Relaxed structures from a DFT study of the fcc Cu(111) / D022 Al3Hf(112) junction

They can include metastable forms and reference structures, such as a clean host or a free molecule. Learned potentials proposed many of the starting structures, and made any amorphous part.

The stack (Al45Cu75Hf15), relaxed in r2SCAN under constraints:
135
Lattice="7.6025 0 0 -4.1423 11.1788 0 0 0 33" pbc="T T F"
Cu 0.152 1.62 6.5
Cu 2.686 1.62 6.5
Cu 5.22 1.62 6.5
Cu -1.183 3.855 6.5
Cu 1.351 3.855 6.5
Cu 3.885 3.855 6.5
Cu 0.016 6.091 6.5
Cu 2.55 6.091 6.5
Cu 5.084 6.091 6.5
Cu -1.32 8.327 6.5
Cu 1.214 8.327 6.5
Cu 3.749 8.327 6.5
Cu -2.655 10.563 6.5
Cu -0.121 10.563 6.5
Cu 2.413 10.563 6.5
Cu 1.402 0.848 8.546
Cu 3.937 0.848 8.546
Cu 6.471 0.848 8.546
Cu 0.067 3.084 8.546
Cu 2.601 3.084 8.546
Cu 5.135 3.084 8.546
Cu -1.268 5.32 8.546
Cu 1.266 5.32 8.546
Cu 3.8 5.32 8.546
Cu -2.604 7.556 8.546
Cu -0.069 7.556 8.546
Cu 2.465 7.556 8.546
Cu -1.405 9.792 8.546
Cu 1.129 9.792 8.546
Cu 3.664 9.792 8.546
Cu 0.094 0.083 10.578
Cu 2.632 0.067 10.565
Cu 5.166 0.069 10.581
Cu 1.317 2.323 10.575
Cu 3.863 2.308 10.559
Cu 6.363 2.32 10.584
Cu 0.01 4.537 10.603
Cu 2.535 4.547 10.595
Cu 5.078 4.553 10.596
Cu -1.328 6.768 10.603
Cu 1.197 6.786 10.593
Cu 3.737 6.778 10.597
Cu -2.689 8.987 10.564
Cu -0.165 9.01 10.591
Cu 2.375 9.018 10.601
Cu -2.83 10.418 12.548
Cu 0 1.595 12.576
Cu 2.606 1.555 12.55
Cu 3.831 3.739 12.606
Cu 2.467 6.027 12.625
Cu 1.043 8.265 12.642
Cu -0.315 10.465 12.628
Cu 2.226 10.501 12.647
Cu 5.082 1.503 12.658
Cu -1.247 3.77 12.675
Cu 1.311 3.79 12.688
Cu -0.057 5.987 12.659
Cu 5.007 6.004 12.668
Cu -1.484 8.22 12.659
Cu 3.608 8.255 12.661
Cu 1.324 0.737 14.361
Cu 3.706 5.124 14.607
Cu 2.243 7.572 14.647
Cu 3.776 0.621 14.745
Cu 6.443 0.875 14.708
Cu 5.143 2.937 14.708
Cu -1.324 5.196 14.748
Cu -0.335 7.431 14.72
Cu 0.859 9.718 14.737
Cu 3.382 9.843 14.739
Cu 2.679 2.851 14.75
Cu 0.196 3.062 14.782
Cu 1.272 5.307 14.789
Cu 4.669 7.382 14.796
Cu -1.763 9.593 14.766
Al 2.961 6.345 16.716
Al -0.874 2.513 16.823
Hf 1.161 0.684 16.863
Al 3.982 1.763 16.903
Al 1.961 3.56 16.929
Hf 4.819 4.428 16.949
Al -1.781 7.231 16.945
Al 3.852 9.015 16.935
Al -0.744 10.271 16.906
Al 1.897 10.892 16.876
Al 0.007 5.349 16.95
Hf 0.945 8.128 16.956
Al 2.948 0.626 19.249
Hf 5.774 1.53 19.228
Al 0.985 2.463 19.222
Hf 1.876 5.291 19.191
Al 4.691 6.196 19.246
Al 2.743 8.068 19.246
Hf -2.006 9.013 19.207
Al -3.984 10.859 19.24
Al 3.815 3.412 19.277
Al -0.974 4.32 19.262
Al -0.084 7.129 19.281
Al 0.79 9.915 19.266
Al 4.739 0.507 21.588
Al -0.03 1.441 21.593
Hf 2.781 2.372 21.593
Al 5.598 3.303 21.603
Al 0.824 4.232 21.567
Al 3.656 5.169 21.6
Hf -1.129 6.099 21.597
Al 1.693 7.034 21.594
Al 4.515 7.96 21.572
Al -0.257 8.891 21.607
Hf 2.564 9.83 21.587
Al -2.224 10.754 21.592
Al 6.528 0.414 23.947
Al 1.75 1.347 23.949
Hf -0.208 3.21 23.949
Al 2.613 4.14 23.947
Al 5.437 5.073 23.949
Hf 3.48 6.937 23.949
Al -1.302 7.866 23.947
Al 1.522 8.8 23.949
Hf -0.435 10.663 23.949
Al 4.574 2.281 23.951
Al 0.66 6.007 23.951
Al -3.255 9.733 23.951
Hf 0.708 0.316 26.303
Al 3.529 1.246 26.301
Al 6.353 2.179 26.303
Al 1.575 3.113 26.305
Hf 4.396 4.042 26.303
Al -0.386 4.972 26.301
Al 2.438 5.905 26.303
Al -2.34 6.839 26.305
Hf 0.481 7.769 26.303
Al 3.301 8.698 26.301
Al -1.477 9.632 26.303
Al 1.348 10.565 26.305

The stack (Al45Cu75Hf15), relaxed in r2SCAN under constraints:
135
Lattice="7.6025 0 0 -4.1423 11.1788 0 0 0 33" pbc="T T F"
Cu 0.152 1.62 6.5
Cu 2.686 1.62 6.5
Cu 5.22 1.62 6.5
Cu -1.183 3.855 6.5
Cu 1.351 3.855 6.5
Cu 3.885 3.855 6.5
Cu 0.016 6.091 6.5
Cu 2.55 6.091 6.5
Cu 5.084 6.091 6.5
Cu -1.32 8.327 6.5
Cu 1.214 8.327 6.5
Cu 3.749 8.327 6.5
Cu -2.655 10.563 6.5
Cu -0.121 10.563 6.5
Cu 2.413 10.563 6.5
Cu 1.402 0.848 8.546
Cu 3.937 0.848 8.546
Cu 6.471 0.848 8.546
Cu 0.067 3.084 8.546
Cu 2.601 3.084 8.546
Cu 5.135 3.084 8.546
Cu -1.268 5.32 8.546
Cu 1.266 5.32 8.546
Cu 3.8 5.32 8.546
Cu -2.604 7.556 8.546
Cu -0.069 7.556 8.546
Cu 2.465 7.556 8.546
Cu -1.405 9.792 8.546
Cu 1.129 9.792 8.546
Cu 3.664 9.792 8.546
Cu 0.107 0.087 10.578
Cu 2.641 0.063 10.558
Cu 5.174 0.073 10.589
Cu 1.307 2.331 10.579
Cu 3.862 2.31 10.563
Cu 6.358 2.331 10.581
Cu 0.011 4.54 10.617
Cu 2.539 4.54 10.589
Cu 5.074 4.548 10.6
Cu -1.313 6.766 10.604
Cu 1.212 6.786 10.589
Cu 3.749 6.78 10.6
Cu -2.674 8.991 10.563
Cu -0.147 9.005 10.583
Cu 2.394 9.026 10.607
Cu 2.584 1.539 12.533
Cu -0.034 1.616 12.572
Cu 3.826 3.73 12.624
Cu 2.508 6.002 12.622
Cu 1.087 8.273 12.634
Cu -2.812 10.425 12.556
Cu -0.297 10.456 12.614
Cu 5.072 1.515 12.67
Cu -1.251 3.79 12.695
Cu 1.31 3.789 12.703
Cu -0.006 6.01 12.671
Cu 5.038 5.999 12.66
Cu -1.447 8.218 12.654
Cu 3.649 8.259 12.659
Cu 2.258 10.527 12.658
Cu 1.244 0.767 14.358
Cu 3.798 5.094 14.638
Cu 2.315 7.531 14.612
Cu 3.725 0.625 14.692
Cu 2.666 2.827 14.723
Cu 5.174 2.953 14.748
Cu -1.231 5.261 14.745
Cu -0.244 7.502 14.735
Cu -1.778 9.611 14.737
Cu 0.898 9.746 14.702
Cu 6.407 0.883 14.762
Cu 0.175 3.087 14.837
Cu 1.371 5.278 14.807
Cu 4.756 7.366 14.786
Cu 3.372 9.81 14.77
Al 3.065 6.282 16.719
Al -0.693 10.118 16.793
Hf 1.406 0.764 16.864
Al 4.129 1.739 16.878
Al -0.841 2.345 16.945
Al 2.177 3.611 16.937
Al -1.575 7.273 16.944
Al 4.075 9.069 16.939
Al 2.052 10.865 16.901
Hf 5.085 4.501 16.96
Al 0.212 5.394 16.956
Hf 1.215 8.204 16.953
Al 2.415 1.768 19.244
Hf 0.438 3.616 19.22
Hf 4.158 7.338 19.193
Al -2.553 10.165 19.228
Hf 0.258 11.095 19.222
Al 7.229 0.82 19.26
Al 5.24 2.714 19.277
Al 3.289 4.561 19.251
Al -1.484 5.5 19.287
Al 1.342 6.433 19.251
Al -0.596 8.308 19.262
Al 2.219 9.217 19.284
Al 2.607 0.009 21.599
Al 5.436 0.94 21.594
Al 0.657 1.874 21.601
Hf 3.472 2.799 21.595
Al -1.309 3.738 21.616
Al 1.523 4.67 21.582
Al 4.344 5.596 21.602
Hf -0.436 6.531 21.605
Al 2.382 7.461 21.608
Al -2.389 8.398 21.573
Al 0.438 9.326 21.608
Hf 3.255 10.258 21.601
Al 0.83 0.103 23.959
Al 3.655 1.036 23.957
Hf 6.475 1.966 23.959
Al 1.693 2.896 23.961
Al 4.518 3.829 23.959
Al -0.26 4.763 23.957
Hf 2.56 5.692 23.959
Al -2.222 6.622 23.961
Al 0.603 7.555 23.959
Al 3.427 8.489 23.957
Hf -1.355 9.419 23.959
Al 1.466 10.348 23.961
Al 6.654 0.205 26.311
Hf 1.872 1.134 26.313
Al 4.692 2.064 26.315
Al -0.086 2.997 26.313
Al 2.739 3.931 26.311
Hf 5.559 4.86 26.313
Al 0.777 5.79 26.315
Al 3.602 6.724 26.313
Al -1.176 7.657 26.311
Hf 1.644 8.587 26.313
Al -3.138 9.516 26.315
Al -0.313 10.45 26.313

The stack (Al45Cu75Hf15), relaxed in r2SCAN under constraints:
135
Lattice="7.6025 0 0 -4.1423 11.1788 0 0 0 33" pbc="T T F"
Cu 0.152 1.62 6.5
Cu 2.686 1.62 6.5
Cu 5.22 1.62 6.5
Cu -1.183 3.855 6.5
Cu 1.351 3.855 6.5
Cu 3.885 3.855 6.5
Cu 0.016 6.091 6.5
Cu 2.55 6.091 6.5
Cu 5.084 6.091 6.5
Cu -1.32 8.327 6.5
Cu 1.214 8.327 6.5
Cu 3.749 8.327 6.5
Cu -2.655 10.563 6.5
Cu -0.121 10.563 6.5
Cu 2.413 10.563 6.5
Cu 1.402 0.848 8.546
Cu 3.937 0.848 8.546
Cu 6.471 0.848 8.546
Cu 0.067 3.084 8.546
Cu 2.601 3.084 8.546
Cu 5.135 3.084 8.546
Cu -1.268 5.32 8.546
Cu 1.266 5.32 8.546
Cu 3.8 5.32 8.546
Cu -2.604 7.556 8.546
Cu -0.069 7.556 8.546
Cu 2.465 7.556 8.546
Cu -1.405 9.792 8.546
Cu 1.129 9.792 8.546
Cu 3.664 9.792 8.546
Cu 0.137 0.075 10.591
Cu 2.677 0.069 10.596
Cu 5.215 0.059 10.605
Cu 1.314 2.307 10.6
Cu 3.854 2.276 10.564
Cu 6.376 2.301 10.59
Cu -0.035 4.538 10.582
Cu 2.497 4.55 10.58
Cu 5.032 4.536 10.564
Cu -1.337 6.776 10.558
Cu 1.163 6.787 10.584
Cu 3.721 6.793 10.575
Cu -2.666 9.017 10.593
Cu -0.123 9.022 10.595
Cu 2.41 9.006 10.602
Cu 3.718 3.698 12.549
Cu -0.018 1.553 12.638
Cu -1.372 3.756 12.628
Cu 1.171 3.788 12.646
Cu 5.012 6.02 12.55
Cu 2.41 6.062 12.575
Cu -1.369 8.204 12.603
Cu -2.733 10.495 12.623
Cu 2.551 1.542 12.661
Cu 5.062 1.507 12.667
Cu -0.114 5.969 12.659
Cu 1.154 8.232 12.67
Cu 3.717 8.258 12.683
Cu -0.192 10.47 12.669
Cu 2.347 10.452 12.659
Cu 3.734 5.194 14.36
Cu 1.177 0.864 14.639
Cu -1.5 9.586 14.604
Cu 6.209 0.708 14.729
Cu -0.203 3.008 14.729
Cu 2.321 3.133 14.739
Cu 1.253 5.353 14.701
Cu -2.526 7.315 14.749
Cu -0.062 7.406 14.711
Cu 1.079 9.653 14.738
Cu 3.602 0.661 14.801
Cu 4.781 2.868 14.785
Cu -1.419 5.091 14.75
Cu 2.602 7.531 14.773
Cu 3.675 9.774 14.787
Al -2.239 10.842 16.711
Al 1.523 7.01 16.814
Al 4.766 0.564 16.946
Al 2.791 2.336 16.942
Al 5.8 3.593 16.91
Al 0.836 4.213 16.869
Hf 3.562 5.185 16.861
Al -1.223 6.264 16.9
Al 4.362 8.063 16.92
Hf -0.379 8.929 16.946
Al 2.408 9.858 16.945
Hf -0.109 1.453 16.955
Al 1.683 1.39 19.25
Hf 4.535 2.337 19.21
Al 2.558 4.183 19.24
Al 5.348 5.129 19.248
Hf 0.572 6.033 19.225
Al 3.385 6.966 19.218
Hf -3.326 9.793 19.188
Al -0.51 10.7 19.243
Al 6.46 0.453 19.282
Al -0.27 3.239 19.266
Al -1.386 7.914 19.276
Al 1.427 8.823 19.259
Al 0.631 0.357 21.595
Al 3.452 1.283 21.573
Al 6.283 2.215 21.607
Hf 1.502 3.154 21.588
Al 4.317 4.079 21.592
Al -0.464 5.011 21.587
Al 2.369 5.944 21.592
Hf -2.422 6.875 21.591
Al 0.394 7.806 21.602
Al 3.221 8.734 21.564
Al -1.548 9.672 21.599
Hf 1.269 10.602 21.597
Hf 2.417 0.261 23.95
Al 5.237 1.191 23.948
Al 0.46 2.124 23.95
Hf 6.105 3.987 23.95
Al 1.323 4.917 23.948
Al 4.147 5.85 23.95
Hf 2.19 7.714 23.95
Al -2.592 8.643 23.948
Al 0.232 9.577 23.95
Al 3.284 3.058 23.952
Al -0.631 6.784 23.952
Al 3.057 10.51 23.952
Al 4.2 0.163 26.306
Hf 7.02 1.093 26.304
Al 2.238 2.023 26.302
Al 5.063 2.956 26.304
Al 0.285 3.89 26.306
Hf 3.106 4.819 26.304
Al -1.677 5.749 26.302
Al 1.148 6.682 26.304
Al 3.973 7.616 26.306
Hf -0.809 8.545 26.304
Al 2.011 9.475 26.302
Al -2.767 10.409 26.304

The stack (Al45Cu74Hf15), relaxed in r2SCAN under constraints:
134
Lattice="7.6025 0 0 -4.1423 11.1788 0 0 0 33" pbc="T T F"
Cu 0.152 1.62 6.5
Cu 2.686 1.62 6.5
Cu 5.22 1.62 6.5
Cu -1.183 3.855 6.5
Cu 1.351 3.855 6.5
Cu 3.885 3.855 6.5
Cu 0.016 6.091 6.5
Cu 2.55 6.091 6.5
Cu 5.084 6.091 6.5
Cu -1.32 8.327 6.5
Cu 1.214 8.327 6.5
Cu 3.749 8.327 6.5
Cu -2.655 10.563 6.5
Cu -0.121 10.563 6.5
Cu 2.413 10.563 6.5
Cu 1.402 0.848 8.546
Cu 3.937 0.848 8.546
Cu 6.471 0.848 8.546
Cu 0.067 3.084 8.546
Cu 2.601 3.084 8.546
Cu 5.135 3.084 8.546
Cu -1.268 5.32 8.546
Cu 1.266 5.32 8.546
Cu 3.8 5.32 8.546
Cu -2.604 7.556 8.546
Cu -0.069 7.556 8.546
Cu 2.465 7.556 8.546
Cu -1.405 9.792 8.546
Cu 1.129 9.792 8.546
Cu 3.664 9.792 8.546
Cu 0.097 0.062 10.569
Cu 2.644 0.081 10.618
Cu 5.156 0.077 10.584
Cu 1.31 2.294 10.605
Cu 3.851 2.317 10.592
Cu 6.385 2.289 10.568
Cu 0.014 4.545 10.58
Cu 2.545 4.532 10.587
Cu 5.076 4.552 10.581
Cu -1.324 6.8 10.586
Cu 1.204 6.778 10.59
Cu 3.733 6.786 10.576
Cu -2.696 9.022 10.585
Cu -0.157 9.039 10.601
Cu 2.363 9.011 10.575
Cu -0.005 1.479 12.647
Cu 5.079 1.521 12.626
Cu -1.237 3.717 12.571
Cu 1.298 3.752 12.644
Cu -0.056 5.999 12.627
Cu 2.484 5.984 12.62
Cu 5.015 6.045 12.594
Cu 1.042 8.233 12.649
Cu -1.45 8.304 12.639
Cu 3.577 8.269 12.608
Cu -2.843 10.51 12.627
Cu 2.212 10.453 12.598
Cu 2.592 1.571 12.673
Cu 3.857 3.794 12.661
Cu -0.284 10.535 12.736
Cu 0.075 2.938 14.648
Cu -1.361 5.103 14.554
Cu 4.779 7.579 14.594
Cu 6.124 0.558 14.682
Cu 1.38 0.889 14.669
Cu 5.211 2.838 14.687
Cu 2.74 3.094 14.741
Cu 1.21 5.205 14.691
Cu 3.818 5.32 14.735
Cu -0.409 7.345 14.741
Cu 2.216 7.417 14.669
Cu 3.364 9.73 14.69
Cu -1.719 9.863 14.699
Cu 0.734 9.522 14.804
Hf 3.743 0.691 16.456
Al -2.081 6.345 16.647
Al 1.67 2.495 16.734
Al 6.549 1.772 16.761
Al 4.527 3.586 16.822
Al -1.171 9.004 16.833
Al 1.837 10.282 16.833
Al -3.128 10.865 16.784
Hf -0.219 4.432 16.88
Al 2.553 5.34 16.878
Al 0.779 7.224 16.866
Hf 3.501 8.118 16.888
Al 5.488 0.622 19.108
Hf 0.707 1.518 19.121
Al 3.529 2.453 19.077
Hf 4.427 5.279 19.099
Al -2.295 8.068 19.149
Hf 0.553 9.001 19.113
Al -1.402 10.88 19.051
Al -1.245 3.396 19.173
Al 1.574 4.304 19.178
Al -0.357 6.188 19.164
Al 2.468 7.118 19.199
Al 3.345 9.91 19.174
Al 7.292 0.504 21.486
Al 2.521 1.435 21.47
Hf 5.323 2.359 21.475
Al 0.537 3.292 21.504
Al 3.377 4.227 21.471
Al -1.401 5.159 21.503
Hf 1.42 6.087 21.504
Al 4.247 7.032 21.497
Al -0.535 7.956 21.473
Al 2.293 8.885 21.511
Hf -2.478 9.835 21.464
Al 0.325 10.749 21.473
Al 1.472 0.408 23.843
Al 4.297 1.342 23.846
Al -0.481 2.275 23.848
Hf 2.34 3.205 23.846
Al 5.16 4.134 23.843
Al 0.382 5.068 23.846
Al 3.207 6.001 23.848
Hf -1.575 6.931 23.846
Al 1.245 7.861 23.843
Al 4.07 8.794 23.846
Al -0.708 9.728 23.848
Hf 2.112 10.657 23.846
Hf 3.256 0.31 26.2
Al 6.076 1.24 26.198
Al 1.298 2.174 26.2
Al 4.123 3.107 26.202
Hf -0.659 4.037 26.2
Al 2.161 4.966 26.198
Al 4.986 5.9 26.2
Al 0.208 6.833 26.202
Hf 3.028 7.763 26.2
Al -1.754 8.693 26.198
Al 1.071 9.626 26.2
Al -3.707 10.56 26.202

The stack (Al45Cu74Hf15), relaxed in r2SCAN under constraints:
134
Lattice="7.6025 0 0 -4.1423 11.1788 0 0 0 33" pbc="T T F"
Cu 0.152 1.62 6.5
Cu 2.686 1.62 6.5
Cu 5.22 1.62 6.5
Cu -1.183 3.855 6.5
Cu 1.351 3.855 6.5
Cu 3.885 3.855 6.5
Cu 0.016 6.091 6.5
Cu 2.55 6.091 6.5
Cu 5.084 6.091 6.5
Cu -1.32 8.327 6.5
Cu 1.214 8.327 6.5
Cu 3.749 8.327 6.5
Cu -2.655 10.563 6.5
Cu -0.121 10.563 6.5
Cu 2.413 10.563 6.5
Cu 1.402 0.848 8.546
Cu 3.937 0.848 8.546
Cu 6.471 0.848 8.546
Cu 0.067 3.084 8.546
Cu 2.601 3.084 8.546
Cu 5.135 3.084 8.546
Cu -1.268 5.32 8.546
Cu 1.266 5.32 8.546
Cu 3.8 5.32 8.546
Cu -2.604 7.556 8.546
Cu -0.069 7.556 8.546
Cu 2.465 7.556 8.546
Cu -1.405 9.792 8.546
Cu 1.129 9.792 8.546
Cu 3.664 9.792 8.546
Cu 0.143 0.064 10.579
Cu 2.672 0.078 10.588
Cu 5.213 0.094 10.585
Cu 1.329 2.298 10.592
Cu 3.869 2.309 10.602
Cu 6.406 2.332 10.595
Cu -0.019 4.539 10.588
Cu 2.525 4.516 10.576
Cu 5.043 4.55 10.601
Cu -1.356 6.787 10.597
Cu 1.177 6.756 10.555
Cu 3.686 6.791 10.576
Cu -2.688 9.001 10.611
Cu -0.165 9.018 10.576
Cu 2.396 9.02 10.574
Cu 1.095 8.191 12.525
Cu 0.045 1.504 12.623
Cu 2.601 1.547 12.644
Cu 5.17 1.603 12.647
Cu 1.211 3.727 12.645
Cu 2.395 5.921 12.606
Cu -0.09 6.032 12.612
Cu 4.884 6.078 12.588
Cu -2.717 10.462 12.635
Cu -0.166 10.478 12.596
Cu 2.344 10.471 12.62
Cu 3.752 3.786 12.687
Cu -1.32 3.865 12.68
Cu -1.412 8.239 12.708
Cu 3.584 8.243 12.708
Cu 3.933 0.794 14.594
Cu -1.483 5.648 14.567
Cu 2.128 7.224 14.614
Cu 1.144 9.445 14.551
Cu 6.319 0.62 14.746
Cu 1.297 0.827 14.669
Cu -0.226 2.882 14.68
Cu 0.92 5.059 14.732
Cu -1.321 9.817 14.705
Cu 3.665 9.807 14.748
Cu 2.456 3.007 14.774
Cu 4.974 3.139 14.795
Cu 3.634 5.312 14.804
Cu -2.73 7.717 14.773
Al -0.197 7.554 16.041
Al 0.713 10.439 16.685
Al 1.012 2.964 16.814
Al 0.028 0.074 16.869
Hf 2.778 0.937 16.914
Al 5.662 1.919 16.854
Al 3.715 3.753 16.902
Hf -1.097 4.633 16.86
Al 1.748 5.722 16.912
Al 4.642 6.603 16.863
Hf 2.562 8.424 16.866
Al -2.289 9.311 16.872
Al -1.248 6.442 19.137
Hf -0.379 9.24 19.054
Al 4.605 0.86 19.184
Hf -0.152 1.796 19.157
Al 2.655 2.71 19.217
Al 5.475 3.644 19.213
Al 0.684 4.588 19.191
Hf 3.524 5.516 19.183
Al 1.58 7.39 19.21
Al 4.381 8.3 19.204
Al 2.427 10.169 19.18
Al -2.358 11.086 19.23
Al 6.384 0.75 21.519
Hf 4.431 2.616 21.544
Al -0.352 3.549 21.54
Al 2.469 4.477 21.529
Al 5.31 5.418 21.526
Hf 0.515 6.349 21.524
Al 3.332 7.276 21.544
Al -1.436 8.215 21.49
Al 1.378 9.143 21.53
Hf -3.404 10.068 21.541
Al -0.581 11 21.529
Al 1.613 1.68 21.553
Al 0.569 0.658 23.89
Al 3.394 1.592 23.892
Al 6.218 2.526 23.894
Hf 1.436 3.455 23.892
Al 4.257 4.385 23.89
Al -0.521 5.318 23.892
Al 2.304 6.252 23.894
Hf -2.479 7.181 23.892
Al 0.342 8.111 23.89
Al 3.166 9.045 23.892
Al -1.611 9.978 23.894
Hf 1.209 10.908 23.892
Hf 2.352 0.561 26.246
Al 5.173 1.49 26.244
Al 0.395 2.424 26.246
Al 3.219 3.358 26.248
Hf -1.563 4.287 26.246
Al 1.258 5.217 26.244
Al 4.082 6.15 26.246
Al -0.696 7.084 26.248
Hf 2.125 8.013 26.246
Al -2.657 8.943 26.244
Al 0.167 9.877 26.246
Al 2.992 10.81 26.248

The stack (Al45Cu73Hf15), relaxed in r2SCAN under constraints:
133
Lattice="7.6025 0 0 -4.1423 11.1788 0 0 0 33" pbc="T T F"
Cu 0.152 1.62 6.5
Cu 2.686 1.62 6.5
Cu 5.22 1.62 6.5
Cu -1.183 3.855 6.5
Cu 1.351 3.855 6.5
Cu 3.885 3.855 6.5
Cu 0.016 6.091 6.5
Cu 2.55 6.091 6.5
Cu 5.084 6.091 6.5
Cu -1.32 8.327 6.5
Cu 1.214 8.327 6.5
Cu 3.749 8.327 6.5
Cu -2.655 10.563 6.5
Cu -0.121 10.563 6.5
Cu 2.413 10.563 6.5
Cu 1.402 0.848 8.546
Cu 3.937 0.848 8.546
Cu 6.471 0.848 8.546
Cu 0.067 3.084 8.546
Cu 2.601 3.084 8.546
Cu 5.135 3.084 8.546
Cu -1.268 5.32 8.546
Cu 1.266 5.32 8.546
Cu 3.8 5.32 8.546
Cu -2.604 7.556 8.546
Cu -0.069 7.556 8.546
Cu 2.465 7.556 8.546
Cu -1.405 9.792 8.546
Cu 1.129 9.792 8.546
Cu 3.664 9.792 8.546
Cu 0.109 0.071 10.543
Cu 2.662 0.074 10.633
Cu 5.157 0.08 10.576
Cu 1.312 2.294 10.599
Cu 3.836 2.316 10.587
Cu 6.378 2.322 10.571
Cu 2.538 4.521 10.571
Cu 0.003 4.557 10.587
Cu 5.059 4.554 10.589
Cu -1.324 6.802 10.605
Cu 1.206 6.787 10.587
Cu 3.733 6.78 10.573
Cu -2.673 9.009 10.594
Cu -0.15 9.046 10.615
Cu 2.402 9.007 10.566
Cu 2.248 10.481 12.543
Cu -0.026 1.495 12.603
Cu 5.071 1.547 12.59
Cu 1.28 3.74 12.631
Cu -1.258 3.793 12.61
Cu 2.48 5.932 12.585
Cu 5.002 6.041 12.606
Cu -0.037 6.065 12.65
Cu 3.641 8.225 12.642
Cu 1.105 8.283 12.6
Cu -2.857 10.499 12.591
Cu 2.568 1.538 12.7
Cu 3.821 3.767 12.671
Cu -1.392 8.285 12.704
Cu -0.254 10.522 12.848
Cu 2.159 7.308 14.539
Cu 5.622 0.307 14.631
Cu 1.211 0.824 14.648
Cu 0.026 2.917 14.593
Cu -1.327 5.285 14.586
Cu 5.188 2.846 14.678
Cu 1.154 5.136 14.693
Cu -2.709 7.51 14.68
Cu 3.184 9.639 14.662
Cu -1.893 9.84 14.677
Cu 2.659 3.015 14.758
Cu 3.788 5.256 14.762
Cu 0.425 9.072 14.905
Hf 3.494 0.463 16.467
Al 0.44 6.938 16.538
Al 6.345 1.551 16.639
Al 1.496 2.339 16.713
Al 5.291 6.144 16.727
Al -3.366 10.687 16.734
Al 4.286 3.322 16.825
Hf -0.476 4.187 16.842
Hf 3.216 7.889 16.808
Al -1.51 8.784 16.771
Al 1.632 10.109 16.77
Al 2.329 5.106 16.856
Al 5.23 0.39 19.048
Hf 0.298 8.756 18.977
Al -1.675 10.623 19
Hf 0.449 1.282 19.053
Al 3.271 2.204 19.052
Al 6.094 3.148 19.126
Al 1.315 4.061 19.129
Hf 4.167 5.033 19.078
Al -0.606 5.956 19.083
Al 2.172 6.841 19.091
Al -2.571 7.824 19.096
Al 3.09 9.668 19.107
Al 7.027 0.257 21.419
Al 2.257 1.188 21.418
Hf 5.064 2.116 21.426
Al 0.279 3.049 21.448
Al 3.116 3.984 21.425
Al -1.654 4.922 21.44
Hf 1.162 5.849 21.439
Al 3.983 6.792 21.435
Al -0.788 7.724 21.393
Al 2.028 8.644 21.433
Hf -2.744 9.592 21.406
Al 0.066 10.505 21.398
Al 1.214 0.166 23.782
Al 4.039 1.1 23.784
Al -0.739 2.033 23.787
Hf 2.081 2.963 23.784
Al 4.902 3.892 23.782
Al 0.124 4.826 23.784
Al 2.949 5.76 23.787
Hf -1.833 6.689 23.784
Al 0.987 7.619 23.782
Al 3.812 8.552 23.784
Al -0.966 9.486 23.787
Hf 1.854 10.415 23.784
Hf 2.997 0.069 26.138
Al 5.818 0.998 26.136
Al 1.04 1.932 26.138
Al 3.865 2.865 26.141
Hf -0.918 3.795 26.138
Al 1.903 4.724 26.136
Al 4.727 5.658 26.138
Al -0.05 6.592 26.141
Hf 2.77 7.521 26.138
Al -2.012 8.451 26.136
Al 0.813 9.384 26.138
Al 3.637 10.318 26.141
